Relaxed structures from a DFT study of the reaction Pb (adatom) + Ge (top layer) → Pb (top layer) + Ge (adatom) (incorporation of an adatom) on clean Ge(001)-2×1

They can include metastable forms and reference structures, such as a clean host or a free molecule. Learned potentials proposed many of the starting structures, and made any amorphous part.

A slab (Ge112H32Pb), relaxed in r2SCAN+rVV10 with the first 64 atoms held:
145
Lattice="16.001 0 0 0 16.001 0 0 0 25" pbc="T T F"
H 2 0.829 6
H 6 0.829 6
H 10.001 0.829 6
H 14.001 0.829 6
H 2 3.171 6
H 6 3.171 6
H 10.001 3.171 6
H 14.001 3.171 6
H 2 4.829 6
H 6 4.829 6
H 10.001 4.829 6
H 14.001 4.829 6
H 2 7.171 6
H 6 7.171 6
H 10.001 7.171 6
H 14.001 7.171 6
H 2 8.83 6
H 6 8.83 6
H 10.001 8.83 6
H 14.001 8.83 6
H 2 11.172 6
H 6 11.172 6
H 10.001 11.172 6
H 14.001 11.172 6
H 2 12.83 6
H 6 12.83 6
H 10.001 12.83 6
H 14.001 12.83 6
H 2 15.172 6
H 6 15.172 6
H 10.001 15.172 6
H 14.001 15.172 6
Ge 2 2 7
Ge 6 2 7
Ge 10.001 2 7
Ge 14.001 2 7
Ge 2 6 7
Ge 6 6 7
Ge 10.001 6 7
Ge 14.001 6 7
Ge 2 10.001 7
Ge 6 10.001 7
Ge 10.001 10.001 7
Ge 14.001 10.001 7
Ge 2 14.001 7
Ge 6 14.001 7
Ge 10.001 14.001 7
Ge 14.001 14.001 7
Ge 0 2 8.414
Ge 4 2 8.414
Ge 8.001 2 8.414
Ge 12.001 2 8.414
Ge 0 6 8.414
Ge 4 6 8.414
Ge 8.001 6 8.414
Ge 12.001 6 8.414
Ge 0 10.001 8.414
Ge 4 10.001 8.414
Ge 8.001 10.001 8.414
Ge 12.001 10.001 8.414
Ge 0 14.001 8.414
Ge 4 14.001 8.414
Ge 8.001 14.001 8.414
Ge 12.001 14.001 8.414
Ge 4.052 0 9.826
Ge 7.987 -0.001 9.826
Ge 12.061 0.002 9.82
Ge 15.999 0 9.826
Ge 4.011 4 9.824
Ge 7.935 4 9.825
Ge 12.016 4 9.828
Ge 15.94 4.001 9.825
Ge 4.051 8 9.827
Ge 7.985 8.002 9.826
Ge 12.06 7.998 9.82
Ge 15.997 8.001 9.826
Ge 4.018 12 9.818
Ge 7.934 12.001 9.825
Ge 12.018 12 9.822
Ge 15.936 12.001 9.819
Ge 1.969 4 11.149
Ge 9.967 3.999 11.144
Ge 10.031 8 11.148
Ge 1.972 12 11.128
Ge 9.971 11.998 11.136
Ge 10.033 15.999 11.148
Ge 2.032 8.02 11.173
Ge 2.034 15.983 11.175
Ge 6.022 0.01 11.324
Ge 14.032 0.012 11.31
Ge 5.967 4 11.331
Ge 13.975 4 11.335
Ge 6.022 7.989 11.324
Ge 14.03 7.988 11.31
Ge 5.966 12.001 11.334
Ge 13.972 12.001 11.328
Ge 2.001 2 12.541
Ge 10.003 1.999 12.538
Ge 2.001 6.001 12.538
Ge 10.002 5.999 12.535
Ge 2.002 10.037 12.547
Ge 10.008 10.007 12.535
Ge 2.003 13.963 12.545
Ge 10.009 13.99 12.533
Ge 5.995 2.003 12.794
Ge 14.011 1.998 12.792
Ge 5.994 5.997 12.795
Ge 14.011 6.003 12.793
Ge 5.97 9.988 12.785
Ge 14.008 9.979 12.761
Ge 5.971 14.013 12.787
Ge 14.01 14.024 12.762
Ge 3.912 1.87 14.138
Ge 11.92 1.876 14.128
Ge 0.095 2.128 14.141
Ge 8.083 2.135 14.129
Ge 0.097 5.872 14.14
Ge 8.085 5.867 14.127
Ge 3.91 6.135 14.137
Ge 11.919 6.129 14.126
Ge 3.864 9.945 14.149
Ge 11.937 9.862 14.116
Ge 0.076 10.123 14.109
Ge 8.077 10.117 14.109
Ge 0.079 13.878 14.108
Ge 8.08 13.887 14.108
Ge 3.864 14.06 14.149
Ge 11.937 14.144 14.115
Ge 8.991 0.01 14.909
Ge 3.013 4.002 14.927
Ge 11.016 4.003 14.914
Ge 1.006 8.005 14.913
Ge 8.989 7.995 14.909
Ge 11.084 12.004 14.895
Ge 1.006 15.996 14.914
Ge 2.852 12.001 15.537
Ge 11.379 0.003 15.735
Ge 8.626 4.001 15.744
Ge 3.387 8.026 15.726
Ge 11.38 8.002 15.735
Ge 8.669 12.003 15.707
Ge 3.387 15.979 15.725
Ge 0.621 4.001 15.753
Ge 0.341 12 15.76
Pb 5.427 12.006 15.897

A slab (Ge112H32Pb), relaxed in r2SCAN+rVV10 with the first 64 atoms held:
145
Lattice="16.001 0 0 0 16.001 0 0 0 25" pbc="T T F"
H 2 0.829 6
H 6 0.829 6
H 10.001 0.829 6
H 14.001 0.829 6
H 2 3.171 6
H 6 3.171 6
H 10.001 3.171 6
H 14.001 3.171 6
H 2 4.829 6
H 6 4.829 6
H 10.001 4.829 6
H 14.001 4.829 6
H 2 7.171 6
H 6 7.171 6
H 10.001 7.171 6
H 14.001 7.171 6
H 2 8.83 6
H 6 8.83 6
H 10.001 8.83 6
H 14.001 8.83 6
H 2 11.172 6
H 6 11.172 6
H 10.001 11.172 6
H 14.001 11.172 6
H 2 12.83 6
H 6 12.83 6
H 10.001 12.83 6
H 14.001 12.83 6
H 2 15.172 6
H 6 15.172 6
H 10.001 15.172 6
H 14.001 15.172 6
Ge 2 2 7
Ge 6 2 7
Ge 10.001 2 7
Ge 14.001 2 7
Ge 2 6 7
Ge 6 6 7
Ge 10.001 6 7
Ge 14.001 6 7
Ge 2 10.001 7
Ge 6 10.001 7
Ge 10.001 10.001 7
Ge 14.001 10.001 7
Ge 2 14.001 7
Ge 6 14.001 7
Ge 10.001 14.001 7
Ge 14.001 14.001 7
Ge 0 2 8.414
Ge 4 2 8.414
Ge 8.001 2 8.414
Ge 12.001 2 8.414
Ge 0 6 8.414
Ge 4 6 8.414
Ge 8.001 6 8.414
Ge 12.001 6 8.414
Ge 0 10.001 8.414
Ge 4 10.001 8.414
Ge 8.001 10.001 8.414
Ge 12.001 10.001 8.414
Ge 0 14.001 8.414
Ge 4 14.001 8.414
Ge 8.001 14.001 8.414
Ge 12.001 14.001 8.414
Ge 4.066 0 9.825
Ge 7.99 0 9.825
Ge 12.061 0 9.825
Ge 15.985 0 9.828
Ge 4.014 4.001 9.826
Ge 7.948 4 9.826
Ge 12.003 4 9.826
Ge 15.941 3.998 9.819
Ge 4.066 8 9.825
Ge 7.983 8.001 9.818
Ge 12.066 8 9.82
Ge 15.984 8.001 9.822
Ge 4.015 12 9.826
Ge 7.949 12.001 9.826
Ge 12.005 12.001 9.826
Ge 15.942 12.003 9.819
Ge 2.033 0 11.144
Ge 1.968 4.001 11.148
Ge 2.03 8.001 11.137
Ge 10.028 8 11.129
Ge 1.969 12 11.148
Ge 10.032 -0.001 11.151
Ge 9.967 4.017 11.174
Ge 9.969 11.98 11.172
Ge 6.034 0 11.331
Ge 14.027 0 11.334
Ge 5.979 3.991 11.324
Ge 13.97 3.988 11.31
Ge 6.035 8.001 11.334
Ge 14.03 8 11.328
Ge 5.979 12.012 11.324
Ge 13.972 12.013 11.31
Ge 1.998 2 12.537
Ge 9.998 1.999 12.543
Ge 1.992 6.009 12.534
Ge 9.998 6.037 12.545
Ge 1.992 9.993 12.535
Ge 9.998 9.963 12.547
Ge 1.999 14.001 12.536
Ge 9.999 13.998 12.538
Ge 6.006 1.998 12.794
Ge 13.992 2.002 12.792
Ge 6.03 5.989 12.787
Ge 13.993 5.978 12.762
Ge 6.03 10.014 12.785
Ge 13.994 10.022 12.761
Ge 6.007 14.005 12.795
Ge 13.991 13.999 12.793
Ge 3.916 1.87 14.128
Ge 11.906 1.874 14.141
Ge 0.082 2.125 14.127
Ge 8.088 2.134 14.14
Ge 0.064 5.858 14.116
Ge 8.137 5.942 14.149
Ge 3.922 6.117 14.11
Ge 11.923 6.124 14.107
Ge 3.924 9.888 14.109
Ge 11.925 9.88 14.109
Ge 0.063 10.141 14.116
Ge 8.136 10.06 14.149
Ge 0.082 13.872 14.126
Ge 8.092 13.869 14.136
Ge 3.916 14.136 14.129
Ge 11.904 14.13 14.138
Ge 8.989 0.002 14.925
Ge 3.011 3.995 14.912
Ge 10.996 4.006 14.915
Ge 0.917 7.998 14.893
Ge 3.011 12.01 14.911
Ge 10.997 11.997 14.915
Ge 0.984 15.999 14.915
Ge 9.15 8.002 15.535
Ge 3.374 0.003 15.743
Ge 0.62 3.998 15.736
Ge 8.615 4.024 15.726
Ge 3.332 8.003 15.707
Ge 0.62 12 15.736
Ge 8.614 11.979 15.727
Ge 11.381 0.001 15.751
Ge 11.66 8.001 15.759
Pb 6.576 7.998 15.9

A slab (Ge112H32Pb), relaxed in r2SCAN+rVV10 with the first 64 atoms held:
145
Lattice="16.001 0 0 0 16.001 0 0 0 25" pbc="T T F"
H 2 0.829 6
H 6 0.829 6
H 10.001 0.829 6
H 14.001 0.829 6
H 2 3.171 6
H 6 3.171 6
H 10.001 3.171 6
H 14.001 3.171 6
H 2 4.829 6
H 6 4.829 6
H 10.001 4.829 6
H 14.001 4.829 6
H 2 7.171 6
H 6 7.171 6
H 10.001 7.171 6
H 14.001 7.171 6
H 2 8.83 6
H 6 8.83 6
H 10.001 8.83 6
H 14.001 8.83 6
H 2 11.172 6
H 6 11.172 6
H 10.001 11.172 6
H 14.001 11.172 6
H 2 12.83 6
H 6 12.83 6
H 10.001 12.83 6
H 14.001 12.83 6
H 2 15.172 6
H 6 15.172 6
H 10.001 15.172 6
H 14.001 15.172 6
Ge 2 2 7
Ge 6 2 7
Ge 10.001 2 7
Ge 14.001 2 7
Ge 2 6 7
Ge 6 6 7
Ge 10.001 6 7
Ge 14.001 6 7
Ge 2 10.001 7
Ge 6 10.001 7
Ge 10.001 10.001 7
Ge 14.001 10.001 7
Ge 2 14.001 7
Ge 6 14.001 7
Ge 10.001 14.001 7
Ge 14.001 14.001 7
Ge 0 2 8.414
Ge 4 2 8.414
Ge 8.001 2 8.414
Ge 12.001 2 8.414
Ge 0 6 8.414
Ge 4 6 8.414
Ge 8.001 6 8.414
Ge 12.001 6 8.414
Ge 0 10.001 8.414
Ge 4 10.001 8.414
Ge 8.001 10.001 8.414
Ge 12.001 10.001 8.414
Ge 0 14.001 8.414
Ge 4 14.001 8.414
Ge 8.001 14.001 8.414
Ge 12.001 14.001 8.414
Ge 7.931 -0.001 9.825
Ge 12.016 0 9.824
Ge -0.001 3.999 9.833
Ge 4.051 3.998 9.83
Ge 7.981 4.009 9.844
Ge 12.054 4.002 9.831
Ge 4.016 8 9.824
Ge 7.949 7.992 9.812
Ge 12.014 7.997 9.818
Ge 15.936 7.998 9.818
Ge 4.051 12.005 9.812
Ge 8.015 12.009 9.812
Ge 12.055 12.001 9.826
Ge 15.98 12.008 9.815
Ge 4.01 15.996 9.828
Ge 15.947 15.995 9.835
Ge 9.966 0.002 11.137
Ge 1.965 7.954 11.138
Ge 9.974 7.996 11.14
Ge 2.018 11.991 11.137
Ge 2.036 4.013 11.182
Ge 10.03 4.024 11.177
Ge 10.037 11.981 11.176
Ge 1.978 15.982 11.174
Ge 5.96 0.014 11.336
Ge 13.973 0.002 11.332
Ge 6.006 4.021 11.343
Ge 14.033 3.992 11.319
Ge 5.99 7.974 11.302
Ge 13.967 7.987 11.315
Ge 6.042 12.042 11.262
Ge 14.027 12.004 11.316
Ge 9.997 1.998 12.536
Ge 1.904 9.975 12.484
Ge 10.005 14.007 12.538
Ge 2.001 1.988 12.55
Ge 2.038 6.008 12.594
Ge 9.993 6.039 12.579
Ge 6.056 10.036 12.642
Ge 9.976 9.961 12.563
Ge 2.037 13.957 12.57
Ge 5.999 2.013 12.798
Ge 14.008 1.999 12.794
Ge 5.96 6.01 12.829
Ge 14.023 5.985 12.772
Ge 13.978 9.999 12.75
Ge 6.027 14.003 12.783
Ge 13.999 14 12.786
Ge 3.932 10.06 13.832
Ge 0.092 1.875 14.142
Ge 8.083 1.855 14.135
Ge 11.916 2.123 14.126
Ge 3.918 2.175 14.146
Ge 11.951 5.883 14.123
Ge 0.087 6.139 14.133
Ge 8.049 6.095 14.144
Ge 0.035 9.804 14.108
Ge 8.027 9.94 14.12
Ge 11.92 10.103 14.111
Ge 11.917 13.874 14.135
Ge 0.09 14.129 14.13
Ge 8.09 14.176 14.138
Ge 3.882 6.02 14.225
Ge 3.966 13.912 14.174
Ge 11.019 0.001 14.93
Ge 0.993 4.015 14.914
Ge 8.989 3.981 14.871
Ge 0.861 11.951 14.897
Ge 8.977 12.045 14.858
Ge 3.018 0.047 14.959
Ge 11.147 7.99 15.03
Ge 3.092 8.129 15.371
Ge 3.291 11.88 15.5
Ge 11.368 4.004 15.715
Ge 3.365 4.051 15.748
Ge 11.355 11.983 15.712
Ge 8.623 0.015 15.763
Ge 0.559 8.005 15.771
Ge 0.617 15.998 15.75
Pb 8.492 8.034 16.122
Ge 4.643 9.827 16.294

A slab (Ge112H32Pb), relaxed in r2SCAN+rVV10 with the first 64 atoms held:
145
Lattice="16.001 0 0 0 16.001 0 0 0 25" pbc="T T F"
H 2 0.829 6
H 6 0.829 6
H 10.001 0.829 6
H 14.001 0.829 6
H 2 3.171 6
H 6 3.171 6
H 10.001 3.171 6
H 14.001 3.171 6
H 2 4.829 6
H 6 4.829 6
H 10.001 4.829 6
H 14.001 4.829 6
H 2 7.171 6
H 6 7.171 6
H 10.001 7.171 6
H 14.001 7.171 6
H 2 8.83 6
H 6 8.83 6
H 10.001 8.83 6
H 14.001 8.83 6
H 2 11.172 6
H 6 11.172 6
H 10.001 11.172 6
H 14.001 11.172 6
H 2 12.83 6
H 6 12.83 6
H 10.001 12.83 6
H 14.001 12.83 6
H 2 15.172 6
H 6 15.172 6
H 10.001 15.172 6
H 14.001 15.172 6
Ge 2 2 7
Ge 6 2 7
Ge 10.001 2 7
Ge 14.001 2 7
Ge 2 6 7
Ge 6 6 7
Ge 10.001 6 7
Ge 14.001 6 7
Ge 2 10.001 7
Ge 6 10.001 7
Ge 10.001 10.001 7
Ge 14.001 10.001 7
Ge 2 14.001 7
Ge 6 14.001 7
Ge 10.001 14.001 7
Ge 14.001 14.001 7
Ge 0 2 8.414
Ge 4 2 8.414
Ge 8.001 2 8.414
Ge 12.001 2 8.414
Ge 0 6 8.414
Ge 4 6 8.414
Ge 8.001 6 8.414
Ge 12.001 6 8.414
Ge 0 10.001 8.414
Ge 4 10.001 8.414
Ge 8.001 10.001 8.414
Ge 12.001 10.001 8.414
Ge 0 14.001 8.414
Ge 4 14.001 8.414
Ge 8.001 14.001 8.414
Ge 12.001 14.001 8.414
Ge 4.007 0.002 9.817
Ge 7.927 0.003 9.821
Ge 12.009 -0.001 9.823
Ge 15.947 0.009 9.809
Ge 4.06 3.997 9.818
Ge 8.005 4.002 9.845
Ge 12.046 4.001 9.843
Ge 15.976 3.994 9.834
Ge 4.023 8 9.824
Ge 7.95 8.007 9.837
Ge 12.018 8.004 9.828
Ge 15.941 8.002 9.824
Ge 0.008 11.993 9.803
Ge 4.058 12.003 9.814
Ge 7.983 11.992 9.823
Ge 12.049 11.998 9.823
Ge 1.965 0.004 11.14
Ge 9.957 0.04 11.14
Ge 2.03 3.998 11.142
Ge 1.975 7.998 11.139
Ge 2.036 12.005 11.144
Ge 10.038 4.001 11.218
Ge 9.988 8.011 11.172
Ge 10.019 11.987 11.164
Ge 5.954 0.013 11.318
Ge 13.987 0.029 11.296
Ge 6.024 3.992 11.315
Ge 14.015 3.969 11.348
Ge 5.977 7.998 11.338
Ge 13.974 7.991 11.333
Ge 6.017 12.009 11.311
Ge 14.051 11.977 11.27
Ge 1.996 1.999 12.535
Ge 2.002 6 12.53
Ge 2.011 9.999 12.524
Ge 1.977 14.006 12.531
Ge 9.897 14.017 12.495
Ge 10.036 1.983 12.606
Ge 9.992 6.043 12.595
Ge 10.032 10.002 12.597
Ge 14.06 13.99 12.658
Ge 6.007 2.004 12.788
Ge 13.96 1.973 12.844
Ge 6.003 5.98 12.779
Ge 14.013 5.981 12.782
Ge 5.993 10.02 12.772
Ge 14.04 10.012 12.772
Ge 5.963 14.012 12.764
Ge 11.929 13.973 13.842
Ge 8.077 1.83 14.145
Ge 0.079 1.857 14.127
Ge 3.915 2.128 14.123
Ge 3.92 5.864 14.119
Ge 11.95 5.854 14.144
Ge 0.093 6.117 14.123
Ge 0.107 9.865 14.12
Ge 8.065 9.933 14.127
Ge 3.916 10.138 14.123
Ge 3.891 13.882 14.114
Ge 0.054 14.126 14.123
Ge 8.02 14.237 14.125
Ge 11.88 1.972 14.242
Ge 8.055 6.075 14.159
Ge 11.993 10.088 14.17
Ge 8.866 12.096 14.848
Ge 2.998 0.007 14.916
Ge 8.989 3.95 14.873
Ge 0.986 3.984 14.912
Ge 3.03 7.997 14.904
Ge 0.974 12.005 14.905
Ge 11.17 7.965 15.078
Ge 11.091 15.872 15.404
Ge 11.286 12.124 15.485
Ge 3.377 3.998 15.734
Ge 11.351 3.963 15.725
Ge 0.635 7.992 15.733
Ge 3.366 12.013 15.732
Ge 0.598 15.99 15.743
Ge 8.556 -0.001 15.799
Pb 8.516 8.014 16.131
Ge 12.647 14.152 16.303

A slab (Ge112H32Pb), relaxed in r2SCAN+rVV10 with the first 64 atoms held:
145
Lattice="16.001 0 0 0 16.001 0 0 0 25" pbc="T T F"
H 2 0.829 6
H 6 0.829 6
H 10.001 0.829 6
H 14.001 0.829 6
H 2 3.171 6
H 6 3.171 6
H 10.001 3.171 6
H 14.001 3.171 6
H 2 4.829 6
H 6 4.829 6
H 10.001 4.829 6
H 14.001 4.829 6
H 2 7.171 6
H 6 7.171 6
H 10.001 7.171 6
H 14.001 7.171 6
H 2 8.83 6
H 6 8.83 6
H 10.001 8.83 6
H 14.001 8.83 6
H 2 11.172 6
H 6 11.172 6
H 10.001 11.172 6
H 14.001 11.172 6
H 2 12.83 6
H 6 12.83 6
H 10.001 12.83 6
H 14.001 12.83 6
H 2 15.172 6
H 6 15.172 6
H 10.001 15.172 6
H 14.001 15.172 6
Ge 2 2 7
Ge 6 2 7
Ge 10.001 2 7
Ge 14.001 2 7
Ge 2 6 7
Ge 6 6 7
Ge 10.001 6 7
Ge 14.001 6 7
Ge 2 10.001 7
Ge 6 10.001 7
Ge 10.001 10.001 7
Ge 14.001 10.001 7
Ge 2 14.001 7
Ge 6 14.001 7
Ge 10.001 14.001 7
Ge 14.001 14.001 7
Ge 0 2 8.414
Ge 4 2 8.414
Ge 8.001 2 8.414
Ge 12.001 2 8.414
Ge 0 6 8.414
Ge 4 6 8.414
Ge 8.001 6 8.414
Ge 12.001 6 8.414
Ge 0 10.001 8.414
Ge 4 10.001 8.414
Ge 8.001 10.001 8.414
Ge 12.001 10.001 8.414
Ge 0 14.001 8.414
Ge 4 14.001 8.414
Ge 8.001 14.001 8.414
Ge 12.001 14.001 8.414
Ge 4.014 0 9.823
Ge 7.944 0.007 9.835
Ge 12.013 0.005 9.831
Ge 15.936 0 9.826
Ge 0.002 3.991 9.806
Ge 4.055 3.995 9.815
Ge 7.976 3.994 9.818
Ge 12.049 4 9.821
Ge 4.018 8.003 9.821
Ge 7.937 8.004 9.824
Ge 12.014 8.001 9.822
Ge 15.953 8.009 9.807
Ge 4.064 12.004 9.82
Ge 8.008 11.998 9.844
Ge 12.051 11.998 9.839
Ge 15.979 11.998 9.833
Ge 2.032 4.002 11.144
Ge 10.011 4.017 11.147
Ge 1.972 8.004 11.137
Ge 9.969 8.048 11.146
Ge 2.033 12 11.141
Ge 1.969 15.998 11.143
Ge 9.976 0.015 11.173
Ge 10.043 11.964 11.211
Ge 6.015 3.988 11.312
Ge 14.044 3.972 11.279
Ge 5.968 8.012 11.326
Ge 13.993 8.033 11.292
Ge 6.03 12.005 11.32
Ge 14.019 11.98 11.345
Ge 5.969 15.997 11.332
Ge 13.969 15.989 11.337
Ge 2.007 1.999 12.528
Ge 1.976 6.006 12.527
Ge 9.886 6.035 12.496
Ge 2.005 10 12.531
Ge 2.003 13.999 12.534
Ge 10.031 2.043 12.573
Ge 10.05 9.963 12.64
Ge 10.002 14.011 12.559
Ge 14.053 5.993 12.657
Ge 5.995 1.995 12.79
Ge 14.029 2.001 12.784
Ge 5.959 5.988 12.75
Ge 6.014 10.019 12.784
Ge 13.977 9.986 12.829
Ge 6.007 14 12.793
Ge 14.005 13.987 12.798
Ge 11.918 5.973 13.835
Ge 8.083 1.832 14.144
Ge 0.101 1.863 14.127
Ge 3.91 2.132 14.132
Ge 3.892 5.875 14.108
Ge 0.052 6.125 14.116
Ge 8.01 6.126 14.114
Ge 0.088 9.86 14.118
Ge 3.922 10.132 14.12
Ge 3.919 13.87 14.129
Ge 0.093 14.118 14.13
Ge 11.968 2.082 14.166
Ge 8.072 9.913 14.154
Ge 11.926 9.969 14.248
Ge 11.927 13.829 14.151
Ge 8.085 14.148 14.152
Ge 0.968 4.004 14.906
Ge 8.876 4.001 14.864
Ge 3.007 8.005 14.906
Ge 0.991 11.985 14.915
Ge 9.002 12.023 14.884
Ge 3.016 15.997 14.914
Ge 11.024 15.952 14.969
Ge 11.312 4.114 15.49
Ge 11.309 7.854 15.458
Ge 3.362 4.014 15.734
Ge 0.604 7.99 15.732
Ge 3.381 11.996 15.738
Ge 11.366 11.952 15.746
Ge 0.625 15.992 15.742
Ge 8.623 15.994 15.769
Pb 8.551 7.975 16.127
Ge 12.83 6.048 16.26

A slab (Ge112H32Pb), relaxed in r2SCAN+rVV10 with the first 64 atoms held:
145
Lattice="16.001 0 0 0 16.001 0 0 0 25" pbc="T T F"
H 2 0.829 6
H 6 0.829 6
H 10.001 0.829 6
H 14.001 0.829 6
H 2 3.171 6
H 6 3.171 6
H 10.001 3.171 6
H 14.001 3.171 6
H 2 4.829 6
H 6 4.829 6
H 10.001 4.829 6
H 14.001 4.829 6
H 2 7.171 6
H 6 7.171 6
H 10.001 7.171 6
H 14.001 7.171 6
H 2 8.83 6
H 6 8.83 6
H 10.001 8.83 6
H 14.001 8.83 6
H 2 11.172 6
H 6 11.172 6
H 10.001 11.172 6
H 14.001 11.172 6
H 2 12.83 6
H 6 12.83 6
H 10.001 12.83 6
H 14.001 12.83 6
H 2 15.172 6
H 6 15.172 6
H 10.001 15.172 6
H 14.001 15.172 6
Ge 2 2 7
Ge 6 2 7
Ge 10.001 2 7
Ge 14.001 2 7
Ge 2 6 7
Ge 6 6 7
Ge 10.001 6 7
Ge 14.001 6 7
Ge 2 10.001 7
Ge 6 10.001 7
Ge 10.001 10.001 7
Ge 14.001 10.001 7
Ge 2 14.001 7
Ge 6 14.001 7
Ge 10.001 14.001 7
Ge 14.001 14.001 7
Ge 0 2 8.414
Ge 4 2 8.414
Ge 8.001 2 8.414
Ge 12.001 2 8.414
Ge 0 6 8.414
Ge 4 6 8.414
Ge 8.001 6 8.414
Ge 12.001 6 8.414
Ge 0 10.001 8.414
Ge 4 10.001 8.414
Ge 8.001 10.001 8.414
Ge 12.001 10.001 8.414
Ge 0 14.001 8.414
Ge 4 14.001 8.414
Ge 8.001 14.001 8.414
Ge 12.001 14.001 8.414
Ge 7.931 0.001 9.821
Ge 15.944 -0.001 9.835
Ge 4.05 4.003 9.829
Ge 7.989 4.002 9.83
Ge 12.055 4.003 9.834
Ge 15.989 4.004 9.826
Ge 4.031 7.994 9.82
Ge 7.94 7.999 9.821
Ge 11.995 7.99 9.804
Ge 15.95 8.001 9.814
Ge 4.065 12.007 9.816
Ge 7.996 12.001 9.826
Ge 12.043 12.008 9.816
Ge 15.993 12.003 9.819
Ge 3.998 15.999 9.835
Ge 12.023 15.995 9.837
Ge 1.986 8.009 11.134
Ge 9.971 7.999 11.145
Ge 2.039 12.048 11.141
Ge 9.964 15.998 11.139
Ge 2.02 4.016 11.171
Ge 10.028 4.017 11.175
Ge 10.032 11.983 11.172
Ge 1.959 15.985 11.185
Ge 5.963 0.001 11.325
Ge 6.021 3.989 11.318
Ge 14.036 3.982 11.331
Ge 5.982 8.001 11.331
Ge 13.959 7.972 11.27
Ge 6.033 12.021 11.308
Ge 14.015 12.039 11.285
Ge 13.986 15.975 11.354
Ge 9.993 1.994 12.538
Ge 2.098 10.023 12.481
Ge 9.996 14.002 12.545
Ge 1.996 2.011 12.55
Ge 1.963 6.042 12.566
Ge 9.985 6.033 12.57
Ge 10.018 9.966 12.565
Ge 13.952 9.998 12.638
Ge 1.96 13.992 12.602
Ge 5.99 1.996 12.792
Ge 13.999 1.985 12.801
Ge 6.002 5.98 12.772
Ge 13.985 5.998 12.768
Ge 6.032 10.028 12.753
Ge 5.986 14.01 12.788
Ge 14.039 13.976 12.842
Ge 0.073 9.96 13.833
Ge 0.08 1.822 14.148
Ge 8.071 1.837 14.134
Ge 3.905 2.117 14.139
Ge 11.907 2.113 14.13
Ge 3.917 5.859 14.117
Ge 11.928 5.879 14.124
Ge 8.054 6.078 14.146
Ge 8.081 9.937 14.122
Ge 11.976 10.122 14.115
Ge 3.968 10.197 14.105
Ge 3.914 13.855 14.142
Ge 11.921 13.87 14.129
Ge 8.068 14.163 14.135
Ge 0.038 6.086 14.168
Ge 0.118 13.973 14.239
Ge 8.983 3.956 14.869
Ge 3.153 8.039 14.879
Ge 9.002 12.051 14.87
Ge 3.005 15.98 14.916
Ge 11.011 15.988 14.932
Ge 0.982 3.95 14.957
Ge 11.189 8.012 15.02
Ge 0.906 11.864 15.385
Ge 0.723 8.121 15.481
Ge 3.383 3.998 15.744
Ge 11.362 3.997 15.721
Ge 11.389 11.991 15.721
Ge 3.439 11.986 15.776
Ge 0.635 15.949 15.753
Ge 8.616 15.999 15.758
Pb 8.555 8.02 16.118
Ge 15.362 10.144 16.301
